Relaxed structures from a DFT study of a Si dangling bond (backed by two Ge and one Si) near the interface of HfO2/SiO2 on Si0.75Ge0.25(001) strained to Si

They can include metastable forms and reference structures, such as a clean host or a free molecule. Learned potentials proposed many of the starting structures, and made any amorphous part.

A reaction's end (Ge22H7Hf33NO130Si100), relaxed in r2SCAN:
293
Lattice="10.8885 0 0 0 10.8885 0 1.0626 -0.3853 38.1647" pbc="T T T"
O 2.786 2.78 0.093
O 8.34 8.143 0.147
Si 4.015 3.85 0.24
Si 9.5 9.283 0.207
Si 1.55 1.746 0.334
Si 2.009 7.066 0.301
Si 4.069 9.406 0.296
Si 7.202 7.017 0.404
Si 7.586 1.86 0.468
Si 9.28 3.696 0.582
Ge 2.81 0.065 1.548
Si 0.25 8.139 1.511
Si 8.528 0.071 1.628
Si 5.689 2.762 1.59
Ge 5.589 8.203 1.646
Si 3.067 5.508 1.653
Ge 8.248 5.418 1.793
Ge 0.086 2.722 1.865
Si 4.3 1.379 2.935
Ge 1.576 4.214 3.035
Si 9.794 6.805 2.978
Si 1.516 9.524 2.985
Ge 7.031 9.635 2.974
Si 4.336 6.814 3.119
Si 9.748 1.271 3.222
Si 6.877 4.085 3.157
Si 5.612 0.047 4.38
Ge 2.955 2.741 4.379
Si 8.329 2.718 4.445
Si 0.193 5.513 4.445
Si 2.909 8.203 4.381
Ge 8.406 8.182 4.366
Si 5.635 5.478 4.537
Si 0.257 10.833 4.501
Si 1.593 1.373 5.813
Si 6.965 1.373 5.772
Si 4.257 4.113 5.818
Si 9.727 4.1 5.79
Si 7.04 6.839 5.83
Si 1.559 6.858 5.767
Si 9.739 9.523 5.809
Si 4.285 9.552 5.777
Si 2.966 0.046 7.177
Ge 8.349 0.012 7.156
Si 0.207 2.736 7.167
Ge 5.61 2.723 7.17
Ge 2.894 5.487 7.18
Si 8.406 5.479 7.181
Ge 11.068 8.147 7.193
Si 5.654 8.198 7.176
Si 9.734 1.377 8.54
Si 4.288 1.374 8.603
Si 1.534 4.108 8.564
Ge 7 4.127 8.557
Si 4.312 6.825 8.557
Si 9.719 6.799 8.616
Si 7.003 9.539 8.576
Ge 1.569 9.572 8.556
Si 5.686 0.031 9.948
Si 11.033 0.006 9.923
Si 2.942 2.796 9.915
Ge 8.358 2.706 9.965
Si 11.089 5.448 9.967
Si 5.628 5.473 9.957
Ge 2.96 8.179 9.97
Si 8.356 8.187 9.957
Si 1.547 1.399 11.148
Si 9.698 4.115 11.305
Si 1.557 6.808 11.34
Si 6.98 6.833 11.303
Si 4.369 9.565 11.304
Si 6.998 1.346 11.409
Si 4.304 4.116 11.37
Si 9.691 9.546 11.365
Ge 2.952 0.108 12.523
Ge 11.052 2.66 12.563
Si 2.971 5.534 12.717
Ge 8.327 5.477 12.709
Si 11.091 8.181 12.695
Si 8.331 -0.023 12.812
Si 5.655 2.732 12.775
Ge 5.677 8.193 12.764
Ge 1.559 4.072 13.902
Si 1.64 9.596 13.89
Si 4.283 1.33 14.091
Si 9.763 1.318 14.082
Si 9.738 6.849 14.093
Si 6.978 4.102 14.175
Si 4.231 6.91 14.199
Ge 7.029 9.524 14.365
Si 2.636 2.5 15.246
Si 10.913 5.211 15.249
Si 0.54 0.174 15.316
Si 8.705 2.968 15.335
Si 3.251 8.766 15.368
Si 5.047 10.416 15.418
Si 5.832 5.756 15.461
Si 8.246 7.832 15.639
O 1.564 1.373 15.759
O 9.811 4.1 15.816
O 7.056 6.748 15.903
H 0.793 5.822 16.354
O 3.066 3.3 16.591
O 8.166 2.191 16.671
O 11.179 10.24 16.721
H 5.284 -0.04 16.825
O 2.464 8.64 16.836
O 5.106 5.405 16.88
O 8.893 8.072 17.135
Si 1.266 9.355 17.692
Si 2.589 3.374 18.134
O 6.466 3.545 18.06
Si 7.851 2.711 18.17
O 1.062 3.965 18.241
O 10.026 5.901 18.169
Si 5.306 4.649 18.285
Si 9.78 7.49 18.372
O 11.212 8.242 18.394
O 9.219 3.459 18.664
O 2.682 1.895 18.756
O 3.82 4.217 18.807
Si 10.497 4.48 18.815
O 1.956 10.257 18.846
O 7.443 1.492 19.126
O 5.943 5.576 19.452
Si 2.06 0.749 19.691
O 8.995 7.729 19.8
O 0.558 1.269 20.052
O 6.659 10.063 20.142
Si 7.524 0.538 20.414
O 10.725 4.727 20.386
O 9.12 0.248 20.601
O 2.921 0.559 21.04
Si 6.381 5.182 20.964
Si 10.382 1.024 21.217
O 7.825 4.524 21.235
Si 9.19 7.983 21.393
Hf 5.992 8.791 21.472
O 5.278 4.148 21.591
O 6.378 6.653 21.671
O 10.36 8.945 21.749
O 7.067 1.204 21.805
O 3.244 5.746 21.82
Hf 9.709 4.453 21.99
O 4.141 8.219 22.04
O 10.022 2.407 22.061
O 9.317 6.571 22.244
O 7.849 8.564 22.219
O 2.846 3.129 22.323
Si 3.882 4.353 22.347
O 1.542 7.686 22.309
O 11.037 0.271 22.498
Si 3.006 7.173 22.527
O 5.383 10.268 22.734
Hf 3.143 1.022 22.949
O 11.286 4.802 23.303
Hf 0.687 9.224 23.285
Hf 7.574 6.626 23.494
O 2.579 9.943 23.45
Hf 6.572 0.839 23.693
O 4.897 1.949 23.743
O 1.584 1.801 23.893
O 3.833 4.588 24.005
O 6.462 4.996 23.973
Hf 10.428 1.527 24.118
O 8.853 4.853 24.109
O 8.401 1.97 24.164
O 3.34 7.194 24.203
O 5.872 7.605 24.199
Hf 1.84 3.816 24.33
Hf 4.432 9.181 24.284
O 11.457 7.817 24.819
Hf 10.424 6.023 24.887
O 8.726 7.445 24.942
O 10.628 10.589 24.893
O 6.213 10.135 25.048
Hf 5.032 5.91 25.138
O 3.71 0.326 25.214
Hf 7.497 3.595 25.167
O 10.993 3.061 25.415
O 1.374 5.468 25.622
O 6.574 1.658 25.705
Hf 4.536 2.187 25.881
O 2.71 2.999 26.056
O 5.582 3.999 26.084
Hf 2.15 7.304 26.167
O 3.708 8.76 26.186
O 6.696 6.256 26.471
O 3.754 6.01 26.664
O 8.594 9.759 26.679
O 9.784 5.983 26.76
Hf 6.81 -0.257 26.913
Hf 8.291 7.574 26.935
Hf 10.513 10.406 26.948
O 1.447 0.761 27.003
O 1.273 9.106 27.025
O 7.991 3.742 27.059
Hf 3.012 10.461 27.058
O 9.917 1.439 27.189
Hf 0.931 2.701 27.311
O 4.685 0.874 27.509
O 6.486 8.797 27.701
Hf 6.503 4.899 28.041
O 1.937 6.888 28.228
O 9.967 7.935 28.172
O 7.262 1.119 28.348
O 10.385 3.899 28.35
Hf 8.871 2.483 28.533
O 2.233 3.776 28.476
O 4.897 3.647 28.6
Hf 3.371 5.456 28.648
O 8.016 6.159 28.693
Hf 9.948 5.842 28.901
O 5.22 6.367 28.996
O 2.76 9.707 29.02
O 10.61 10.322 29.033
Hf 0.826 8.5 29.132
Hf 5.593 1.868 29.357
O 0.918 1.848 29.504
Hf 5.765 8.305 29.532
O 7.288 3.452 29.556
O 5.409 10.461 29.807
O 3.725 1.487 30.053
O 11.062 6.925 30.268
O 9.273 1.873 30.431
Hf 2.351 2.949 30.352
O 2.915 5.093 30.538
O 7.386 8.178 30.505
Hf 10.889 0.475 30.747
Hf 3.609 10.343 30.666
O 9.521 4.675 30.854
O 4.394 8.44 31.023
O 0.908 9.349 31.042
O 5.834 2.501 31.392
Hf 7.919 3.224 31.549
O 1.932 0.843 31.769
O 1.035 3.688 31.777
Si 10.557 4.506 32.071
Si 7.701 8.387 32.074
O 3.475 3.353 32.236
O 7.066 4.914 32.22
Hf 11.155 7.857 32.292
O 9.858 0.074 32.434
O 2.38 7.191 32.405
O 9.162 7.835 32.361
O 7.44 9.934 32.436
Hf 2.493 5.163 32.609
Si 4.815 2.583 32.669
O 7.78 1.681 32.774
O 11.216 5.799 32.772
O 3.217 9.812 32.825
O 6.482 7.574 32.882
O 4.256 1.093 33.037
Si 8.379 0.221 33.07
Si 2.746 0.442 33.143
O 4.709 5.921 33.078
Hf 4.048 7.928 33.09
O 9.717 3.587 33.152
Si 6.356 5.924 33.224
O 5.419 3.302 34.005
O 11.222 8.71 34.084
O 1.948 0.685 34.489
O 2.439 5.181 34.576
O 7.153 5.846 34.646
O 8.201 0.015 34.69
Si 9.983 3.406 34.81
O 11.516 2.825 35.037
O 3.414 7.603 34.959
O 8.838 2.424 35.324
O 9.577 4.88 35.363
O 9.277 7.458 35.355
O 3.464 2.499 35.469
Si 5.085 2.779 35.53
Si 10.77 8.129 35.51
Si 1.927 1.92 35.553
Si 8.47 6.072 35.578
Si 2.45 6.44 35.588
Si 7.811 1.217 35.7
O 6.202 1.581 35.688
O 11.817 6.945 35.878
O 5.363 3.789 36.785
O 10.828 9.194 36.766
O 1.797 1.295 37.047
H 10.922 4.929 37.043
H 7.502 3.769 37.139
O 2.858 5.869 37.062
O 7.866 6.078 37.085
O 8.176 0.793 37.206
H 5.788 9.599 37.258
H 8.156 3.549 37.412
H 1.347 4.048 37.496
N 11.228 4.079 37.489
O 4.031 7.911 37.976

A reaction's end (Ge22H7Hf33NO130Si100), relaxed in r2SCAN:
293
Lattice="10.8885 0 0 0 10.8885 0 1.0626 -0.3853 38.1647" pbc="T T T"
O 2.944 2.737 0.06
Si 4.176 3.808 0.233
O 8.335 8.026 0.16
Si 7.701 1.705 0.286
Si 1.684 1.756 0.336
Si 2.054 6.987 0.296
Si 9.534 9.112 0.291
Si 4.09 9.35 0.284
Si 7.186 6.917 0.449
Si 9.174 3.604 0.524
Ge 2.868 0.03 1.55
Si 5.825 2.671 1.56
Si 3.146 5.447 1.631
Si 0.312 8.031 1.554
Si 8.539 10.863 1.621
Ge 5.598 8.158 1.657
Ge 0.113 2.741 1.757
Ge 8.297 5.357 1.797
Si 4.359 1.368 2.915
Ge 1.61 4.182 3.002
Si 9.827 6.739 3.005
Si 1.556 9.489 2.98
Ge 7.042 9.585 2.985
Si 9.796 1.254 3.143
Si 4.357 6.77 3.128
Si 6.918 4.02 3.155
Si 5.635 0.02 4.378
Ge 2.977 2.697 4.354
Si 8.38 2.668 4.424
Ge 8.428 8.135 4.367
Si 2.94 8.167 4.385
Si 5.677 5.433 4.524
Si 0.237 5.457 4.452
Si 0.28 10.815 4.463
Si 1.619 1.336 5.797
Si 7.009 1.333 5.759
Si 9.764 4.047 5.787
Si 4.281 4.074 5.795
Si 1.59 6.822 5.767
Si 7.065 6.795 5.83
Si 4.316 9.519 5.775
Si 9.768 9.497 5.783
Ge 8.381 -0.027 7.149
Ge 5.641 2.688 7.147
Si 2.991 0.012 7.167
Si 0.24 2.693 7.166
Ge 2.93 5.45 7.172
Si 8.438 5.437 7.172
Ge 0.204 8.119 7.177
Si 5.684 8.163 7.172
Si 9.762 1.34 8.536
Ge 7.023 4.092 8.545
Ge 1.593 9.54 8.547
Si 4.317 1.343 8.588
Si 1.565 4.074 8.556
Si 4.339 6.792 8.552
Si 9.745 6.769 8.603
Si 7.032 9.505 8.571
Si 5.712 0.001 9.938
Si 11.06 -0.028 9.919
Si 2.972 2.764 9.907
Ge 8.381 2.673 9.955
Si 5.655 5.44 9.95
Si 11.116 5.419 9.955
Ge 2.984 8.148 9.961
Si 8.383 8.153 9.951
Si 1.574 1.369 11.141
Si 9.72 4.088 11.293
Si 1.581 6.78 11.332
Si 7.004 6.802 11.296
Si 4.391 9.538 11.293
Si 7.021 1.317 11.401
Si 4.33 4.086 11.364
Si 9.716 9.515 11.36
Ge 2.978 0.081 12.519
Ge 11.074 2.633 12.553
Ge 8.352 5.449 12.703
Si 2.995 5.507 12.709
Si 11.115 8.152 12.69
Si 8.355 -0.05 12.804
Si 5.68 2.704 12.77
Ge 5.698 8.166 12.753
Ge 1.578 4.048 13.892
Si 1.66 9.571 13.886
Si 4.304 1.307 14.089
Si 9.782 1.296 14.074
Si 9.759 6.823 14.089
Si 6.998 4.079 14.171
Si 4.249 6.89 14.191
Ge 7.047 9.499 14.354
Si 2.653 2.479 15.239
Si 10.934 5.186 15.243
Si 0.558 0.153 15.306
Si 8.725 2.946 15.331
Si 3.27 8.747 15.367
Si 5.069 10.392 15.412
Si 5.85 5.738 15.452
Si 8.263 7.811 15.63
O 1.585 1.349 15.754
O 9.834 4.074 15.815
O 7.077 6.724 15.9
H 0.815 5.795 16.349
O 3.072 3.286 16.586
O 8.184 2.175 16.672
O 11.195 10.223 16.714
H 5.312 -0.068 16.821
O 2.484 8.63 16.84
O 5.112 5.397 16.87
O 8.906 8.064 17.127
Si 1.28 9.343 17.689
O 6.482 3.55 18.047
Si 2.597 3.365 18.128
Si 7.861 2.708 18.164
O 1.072 3.96 18.245
O 10.033 5.894 18.164
Si 5.314 4.644 18.275
Si 9.79 7.484 18.365
O 11.225 8.23 18.392
O 9.229 3.452 18.667
O 2.684 1.887 18.754
O 3.83 4.205 18.799
Si 10.505 4.475 18.812
O 1.958 10.249 18.849
O 7.439 1.498 19.127
O 5.942 5.574 19.447
Si 2.057 0.744 19.688
O 9.003 7.728 19.794
O 11.442 1.267 20.048
O 6.651 10.072 20.144
Si 7.517 0.546 20.415
O 10.725 4.729 20.385
O 9.112 0.254 20.606
O 2.912 0.564 21.044
Si 6.373 5.189 20.962
Si 10.377 1.031 21.214
O 7.817 4.535 21.241
Si 9.186 7.989 21.386
Hf 5.982 8.8 21.471
O 5.269 4.158 21.593
O 6.364 6.661 21.668
O 7.058 1.214 21.806
O 3.235 5.76 21.821
O 10.35 8.958 21.75
Hf 9.704 4.465 21.985
O 4.128 8.235 22.039
O 10.016 2.417 22.057
O 9.313 6.581 22.244
O 7.842 8.567 22.211
O 2.834 3.144 22.324
Si 3.873 4.367 22.347
O 1.53 7.698 22.312
O 11.032 0.283 22.498
Si 2.995 7.188 22.527
O 5.38 10.276 22.738
Hf 3.127 1.036 22.948
O 11.274 4.82 23.304
Hf 0.676 9.237 23.285
Hf 7.566 6.637 23.487
O 2.568 9.956 23.453
Hf 6.561 0.852 23.693
O 4.885 1.96 23.74
O 1.57 1.82 23.893
O 3.823 4.603 24.006
O 6.451 5.011 23.978
Hf 10.415 1.543 24.113
O 8.842 4.867 24.112
O 8.389 1.986 24.164
O 3.328 7.211 24.203
O 5.862 7.619 24.194
Hf 1.828 3.834 24.327
Hf 4.42 9.196 24.284
O 11.44 7.835 24.821
Hf 10.409 6.037 24.89
O 8.708 7.457 24.944
O 10.615 10.608 24.895
Hf 5.02 5.929 25.137
O 6.196 10.153 25.056
O 3.692 0.345 25.218
Hf 7.484 3.61 25.169
O 10.976 3.08 25.412
O 1.359 5.486 25.624
O 6.561 1.678 25.703
Hf 4.522 2.206 25.873
O 2.696 3.016 26.052
O 5.568 4.019 26.09
Hf 2.131 7.326 26.167
O 3.692 8.78 26.188
O 6.676 6.284 26.481
O 3.737 6.034 26.659
O 8.58 9.777 26.681
O 9.77 6.006 26.767
Hf 6.796 -0.237 26.919
Hf 8.277 7.595 26.939
Hf 10.499 10.428 26.949
O 1.432 0.784 27.009
O 1.258 9.13 27.029
O 7.976 3.766 27.062
Hf 2.997 10.482 27.061
O 9.901 1.461 27.191
Hf 0.913 2.723 27.304
O 4.67 0.9 27.509
O 6.473 8.826 27.724
Hf 6.489 4.927 28.046
O 1.913 6.909 28.225
O 9.953 7.957 28.178
O 7.244 1.145 28.35
O 10.369 3.924 28.359
Hf 8.857 2.506 28.536
O 2.219 3.793 28.464
O 4.881 3.683 28.611
Hf 3.356 5.478 28.635
O 8.002 6.184 28.703
Hf 9.935 5.868 28.907
O 5.198 6.399 29.004
O 2.745 9.728 29.028
O 10.594 10.344 29.038
Hf 11.697 8.523 29.142
Hf 5.572 1.893 29.354
O 0.889 1.872 29.506
O 7.279 3.485 29.555
Hf 5.738 8.335 29.552
O 5.385 10.496 29.818
O 3.703 1.519 30.045
Hf 2.324 2.979 30.342
O 11.039 6.954 30.28
O 9.247 1.89 30.436
O 2.855 5.137 30.515
O 7.35 8.208 30.538
Hf 10.869 0.502 30.748
Hf 3.583 10.376 30.676
O 9.509 4.682 30.885
O 4.375 8.486 31.054
O 0.885 9.378 31.057
O 5.829 2.534 31.384
Hf 7.899 3.263 31.547
O 1.924 0.873 31.754
O 1.021 3.699 31.8
Si 10.547 4.518 32.103
Si 7.679 8.419 32.105
O 3.47 3.409 32.181
O 7.061 4.958 32.23
Hf 11.131 7.885 32.311
O 2.354 7.241 32.417
O 9.142 7.866 32.375
O 9.858 0.116 32.462
O 7.436 9.972 32.467
Hf 2.482 5.209 32.583
Si 4.802 2.652 32.65
O 7.772 1.724 32.788
O 11.204 5.823 32.778
O 6.474 7.612 32.931
O 3.201 9.874 32.872
O 4.238 1.172 33.042
Si 8.375 0.265 33.085
Si 2.735 0.515 33.142
O 4.688 5.976 33.051
Hf 4.015 7.972 33.128
O 9.715 3.599 33.198
Si 6.334 5.954 33.241
O 5.384 3.436 33.96
O 11.17 8.674 34.138
O 1.906 0.841 34.455
O 2.458 5.138 34.543
O 8.207 0.087 34.717
O 7.111 5.848 34.676
Si 9.895 3.446 34.856
O 3.372 7.573 34.974
O 11.419 2.873 35.233
O 8.691 2.512 35.388
O 3.43 2.677 35.441
O 9.56 4.908 35.416
O 9.212 7.441 35.432
O 6.033 1.561 35.452
Si 5.059 2.875 35.48
Si 10.75 8.011 35.541
Si 1.947 2.029 35.568
Si 8.41 6.046 35.643
Si 2.434 6.371 35.586
Si 7.625 1.277 35.661
O 11.779 6.808 35.826
H 10.231 1.378 36.292
H 9.921 -0.188 36.606
O 5.502 3.765 36.767
O 10.893 9.018 36.84
N 10.178 0.696 37.035
O 1.962 1.3 37.021
O 2.858 5.814 37.053
O 7.816 5.943 37.147
O 7.707 0.916 37.221
H 5.809 9.519 37.235
H 11.131 0.581 37.357
H 10.764 3.707 37.392
O 4.04 7.861 37.972

A reaction's end (Ge22H7Hf33NO130Si100), relaxed in r2SCAN:
293
Lattice="10.8885 0 0 0 10.8885 0 1.0626 -0.3853 38.1647" pbc="T T T"
O 2.793 2.816 0.086
O 8.352 8.112 0.141
Si 4.03 3.881 0.212
Si 9.477 9.293 0.198
Si 1.573 1.762 0.309
Si 2.033 7.138 0.269
Si 4.101 9.454 0.284
Si 7.21 6.985 0.387
Si 7.448 1.78 0.485
Si 9.06 3.561 0.471
H 10.87 5.738 0.532
H 0.421 5.152 0.67
Ge 2.824 0.092 1.545
Si 0.263 8.199 1.504
Si 8.491 0.056 1.64
Si 5.643 2.785 1.611
Si 3.065 5.543 1.621
Ge 5.595 8.2 1.616
Ge 10.916 2.752 1.742
Ge 8.268 5.391 1.763
Si 4.278 1.397 2.953
Ge 1.548 4.218 2.977
Si 9.805 6.821 2.951
Si 1.52 9.564 2.981
Ge 7.011 9.62 2.979
Si 6.883 4.092 3.149
Si 4.33 6.83 3.098
Si 9.736 1.308 3.174
Si 5.601 0.053 4.376
Si 8.326 2.727 4.436
Ge 2.915 2.757 4.363
Si 0.193 5.522 4.417
Si 2.906 8.221 4.366
Ge 8.398 8.174 4.353
Si 0.245 -0.014 4.473
Si 5.63 5.493 4.517
Si 1.557 6.868 5.746
Si 1.574 1.39 5.811
Si 6.961 1.379 5.761
Si 4.24 4.127 5.79
Si 9.724 4.116 5.774
Si 7.031 6.845 5.824
Si 9.732 9.54 5.776
Si 4.274 9.564 5.773
Ge 8.344 0.017 7.143
Ge 5.596 2.734 7.146
Si 2.953 0.058 7.168
Si 11.082 2.754 7.163
Ge 2.889 5.502 7.166
Si 8.399 5.487 7.171
Si 5.646 8.209 7.168
Ge 11.061 8.162 7.167
Si 9.724 1.387 8.53
Ge 6.988 4.134 8.542
Si 4.305 6.835 8.549
Ge 1.559 9.58 8.545
Si 4.28 1.386 8.59
Si 1.529 4.122 8.553
Si 9.713 6.815 8.599
Si 6.997 9.549 8.567
Si 5.678 0.042 9.937
Si 11.025 0.016 9.913
Si 2.935 2.808 9.905
Si 5.62 5.482 9.948
Si 8.35 8.196 9.947
Ge 8.345 2.714 9.954
Si 11.082 5.463 9.954
Ge 2.951 8.189 9.961
Si 1.541 1.408 11.137
Si 9.69 4.126 11.292
Si 1.55 6.818 11.332
Si 6.974 6.84 11.294
Si 4.362 9.574 11.295
Si 6.989 1.355 11.402
Si 4.298 4.126 11.362
Si 9.684 9.556 11.357
Ge 2.945 0.118 12.514
Ge 11.045 2.67 12.553
Si 2.964 5.543 12.71
Ge 8.32 5.484 12.703
Si 11.083 8.191 12.687
Si 8.324 -0.014 12.805
Si 5.647 2.741 12.768
Ge 5.671 8.2 12.757
Ge 1.553 4.08 13.895
Si 1.634 9.604 13.882
Si 4.275 1.339 14.084
Si 9.757 1.326 14.073
Si 9.733 6.857 14.086
Si 6.972 4.108 14.171
Si 4.225 6.917 14.195
Ge 7.024 9.531 14.36
Si 2.629 2.509 15.243
Si 10.907 5.219 15.243
Si 0.533 0.181 15.309
Si 8.699 2.972 15.332
Si 3.245 8.775 15.361
Si 5.041 10.425 15.409
Si 5.826 5.762 15.461
Si 8.243 7.838 15.638
O 1.556 1.381 15.749
O 9.804 4.108 15.805
O 7.05 6.757 15.891
H 0.787 5.829 16.348
O 3.06 3.305 16.588
O 8.166 2.193 16.667
O 11.175 10.247 16.713
H 5.278 -0.03 16.816
O 2.458 8.649 16.828
O 5.108 5.411 16.882
O 8.89 8.071 17.132
Si 1.262 9.364 17.689
Si 2.588 3.377 18.135
O 6.466 3.545 18.052
Si 7.851 2.712 18.17
O 1.062 3.971 18.239
O 10.028 5.904 18.169
Si 5.309 4.65 18.288
Si 9.778 7.493 18.374
O 11.208 8.249 18.387
O 9.22 3.462 18.657
O 2.68 1.898 18.754
O 3.821 4.219 18.803
Si 10.497 4.483 18.82
O 1.954 10.264 18.84
O 7.445 1.493 19.126
O 5.949 5.572 19.457
Si 2.062 0.752 19.695
O 8.994 7.732 19.8
O 0.561 1.272 20.057
O 6.664 10.063 20.144
Si 7.528 0.539 20.416
O 10.725 4.725 20.39
O 9.124 0.25 20.6
O 2.925 0.558 21.041
Si 6.389 5.178 20.971
Si 10.385 1.023 21.223
O 7.832 4.517 21.235
Si 9.192 7.981 21.396
Hf 5.999 8.79 21.477
O 5.284 4.145 21.596
O 6.388 6.65 21.676
O 10.368 8.939 21.747
O 7.071 1.204 21.807
O 3.251 5.742 21.826
Hf 9.715 4.452 22.001
O 4.15 8.214 22.047
O 10.027 2.407 22.067
O 9.316 6.569 22.243
O 7.856 8.566 22.224
O 2.854 3.125 22.329
O 1.55 7.682 22.311
Si 3.889 4.35 22.355
O 11.038 0.266 22.501
Si 3.013 7.168 22.534
O 5.39 10.265 22.738
Hf 3.148 1.017 22.956
O 11.293 4.801 23.312
Hf 0.691 9.216 23.289
Hf 7.581 6.624 23.504
O 2.581 9.937 23.45
Hf 6.578 0.837 23.698
O 4.904 1.945 23.746
O 1.588 1.798 23.896
O 3.84 4.585 24.013
O 6.471 4.993 23.979
Hf 10.433 1.523 24.126
O 8.86 4.849 24.114
O 8.407 1.967 24.168
O 3.346 7.19 24.209
O 5.88 7.6 24.21
Hf 1.846 3.811 24.339
Hf 4.437 9.177 24.288
O 11.463 7.804 24.82
Hf 10.43 6.011 24.906
O 10.629 10.582 24.894
O 8.736 7.436 24.954
Hf 5.041 5.904 25.149
O 6.218 10.133 25.052
O 3.713 0.322 25.208
Hf 7.504 3.59 25.18
O 10.998 3.06 25.422
O 1.381 5.46 25.637
O 6.582 1.653 25.709
Hf 4.542 2.181 25.886
O 2.717 2.992 26.061
O 5.588 3.991 26.087
Hf 2.156 7.298 26.175
O 3.713 8.757 26.189
O 6.71 6.241 26.481
O 3.762 6.006 26.673
O 8.598 9.754 26.69
O 9.787 5.968 26.78
Hf 6.809 -0.263 26.921
Hf 8.299 7.568 26.947
O 1.449 0.759 26.995
O 1.272 9.098 27.024
Hf 10.516 10.406 26.952
O 7.999 3.73 27.072
Hf 3.011 10.457 27.056
O 9.922 1.438 27.195
Hf 0.936 2.696 27.323
O 4.69 0.862 27.506
O 6.49 8.781 27.693
Hf 6.517 4.887 28.056
O 1.951 6.888 28.239
O 9.967 7.919 28.185
O 7.266 1.118 28.35
O 10.389 3.891 28.378
O 2.244 3.767 28.481
Hf 8.879 2.469 28.558
O 4.914 3.637 28.603
Hf 3.378 5.45 28.659
O 8.014 6.158 28.721
Hf 9.943 5.824 28.924
O 5.233 6.35 29.006
O 2.743 9.719 29.015
O 10.617 10.313 29.03
Hf 0.822 8.488 29.138
Hf 5.61 1.873 29.369
O 0.924 1.837 29.503
Hf 5.787 8.292 29.528
O 7.312 3.455 29.58
O 5.425 10.446 29.792
O 3.741 1.486 30.054
O 11.053 6.905 30.274
O 9.275 1.839 30.444
Hf 2.352 2.938 30.364
O 2.915 5.076 30.544
O 7.415 8.236 30.5
Hf 3.627 10.338 30.642
Hf 10.898 0.457 30.75
O 9.534 4.612 30.943
O 4.379 8.416 30.978
O 0.883 9.322 31.049
O 5.854 2.497 31.393
Hf 7.95 3.217 31.596
O 1.946 0.833 31.763
O 1.056 3.655 31.809
Si 7.695 8.38 32.084
O 3.491 3.344 32.243
Si 10.559 4.423 32.181
O 7.074 4.895 32.287
Hf 11.131 7.812 32.289
O 9.869 0.042 32.426
O 2.361 7.174 32.375
O 9.135 7.778 32.383
O 7.45 9.911 32.516
Hf 2.485 5.145 32.616
Si 4.834 2.577 32.665
O 7.781 1.659 32.795
O 11.227 5.765 32.789
O 6.435 7.562 32.822
O 3.246 9.802 32.777
O 4.282 1.084 33.028
Hf 4.029 7.913 33.047
Si 8.41 0.213 33.09
Si 2.779 0.424 33.121
O 4.673 5.903 33.074
Si 6.317 5.926 33.231
O 9.778 3.487 33.268
O 5.447 3.3 33.996
O 11.185 8.685 34.08
O 2.016 0.609 34.495
O 2.406 5.199 34.59
O 8.306 0.055 34.719
O 7.028 5.957 34.698
O 3.353 7.646 34.916
O 11.592 2.768 35.001
Si 10.026 3.455 35.045
O 9.502 5.019 35.128
O 9.187 7.547 35.414
Si 1.986 1.872 35.515
O 3.509 2.476 35.461
O 8.777 2.515 35.483
Si 5.126 2.763 35.514
Si 8.408 6.126 35.542
Si 10.718 8.143 35.514
Si 2.408 6.482 35.566
Si 7.818 1.228 35.714
O 6.202 1.537 35.657
O 11.761 6.951 35.899
O 5.438 3.764 36.772
O 10.806 9.22 36.767
O 1.827 1.289 37.028
H 11.633 3.849 36.975
N 10.619 3.861 37.024
O 2.879 5.948 37.032
H 10.41 4.854 37.065
O 7.931 5.943 37.096
O 8.087 0.716 37.222
H 5.831 9.669 37.266
O 4.059 7.977 37.944
